Relaxed structures: ZrMn6AlSn5

The amount of Sb in ZrMn6AlSn5 was varied, by putting it in place of one Sn atom (site 2 of 4) in cells of 39 and 13 atoms. In each cell the atoms and the lattice relaxed.

ZrMn6AlSn5 (P-6m2), spin-polarized, relaxed in HSE06 (doubtful):
{"group": "P-6m2", "cell": {"a": 5.643, "c": 9.198}, "sites": [["Al", "1e", "2/3", "1/3", 0], ["Mn", "6n", 0.5029, 0.0058, 0.2374], ["Sn", "1c", "1/3", "2/3", 0], ["Sn", "1d", "1/3", "2/3", 0.5], ["Sn", "1f", "2/3", "1/3", 0.5], ["Sn", "2g", 0, 0, 0.3313], ["Zr", "1a", 0, 0, 0]]}

Sb substituting for Sn (site 2 of 4) in ZrMn6AlSn5 (P-6m2), 6.67% Sb, spin-polarized, relaxed in PBEsol:
{"group": "P-62m", "cell": {"a": 9.119, "c": 8.732}, "sites": [["Al", "3f", 0, 0.6634, 0], ["Mn", "6i", 0, 0.83, 0.2409], ["Mn", "12l", 0.1633, 0.667, 0.2426], ["Sb", "1a", 0, 0, 0], ["Sn", "1b", 0, 0, 0.5], ["Sn", "2c", "1/3", "2/3", 0], ["Sn", "2d", "1/3", "2/3", 0.5], ["Sn", "3g", 0, 0.6671, 0.5], ["Sn", "6i", 0, 0.3337, 0.3284], ["Zr", "3f", 0, 0.3308, 0]]}

Sb substituting for Sn (site 2 of 4) in ZrMn6AlSn5 (P-6m2), 20% Sb, spin-polarized, relaxed in PBEsol:
{"group": "P-6m2", "cell": {"a": 5.266, "c": 8.728}, "sites": [["Al", "1e", "2/3", "1/3", 0], ["Mn", "6n", 0.5033, 0.0066, 0.2413], ["Sb", "1c", "1/3", "2/3", 0], ["Sn", "1d", "1/3", "2/3", 0.5], ["Sn", "1f", "2/3", "1/3", 0.5], ["Sn", "2g", 0, 0, 0.3288], ["Zr", "1a", 0, 0, 0]]}

Sb substituting for Sn (site 2 of 4) in ZrMn6AlSn5 (P-6m2), 20% Sb, spin-polarized, relaxed in r2SCAN:
{"group": "P-6m2", "cell": {"a": 5.343, "c": 8.933}, "sites": [["Al", "1e", "2/3", "1/3", 0], ["Mn", "6n", 0.5028, 0.0056, 0.2414], ["Sb", "1c", "1/3", "2/3", 0], ["Sn", "1d", "1/3", "2/3", 0.5], ["Sn", "1f", "2/3", "1/3", 0.5], ["Sn", "2g", 0, 0, 0.3294], ["Zr", "1a", 0, 0, 0]]}

Sb substituting for Sn (site 2 of 4) in ZrMn6AlSn5 (P-6m2), 20% Sb, spin-polarized, relaxed in HSE06 (doubtful):
{"group": "P-6m2", "cell": {"a": 5.631, "c": 9.208}, "sites": [["Al", "1e", "2/3", "1/3", 0], ["Mn", "6n", 0.5032, 0.0065, 0.2382], ["Sb", "1c", "1/3", "2/3", 0], ["Sn", "1d", "1/3", "2/3", 0.5], ["Sn", "1f", "2/3", "1/3", 0.5], ["Sn", "2g", 0, 0, 0.3315], ["Zr", "1a", 0, 0, 0]]}
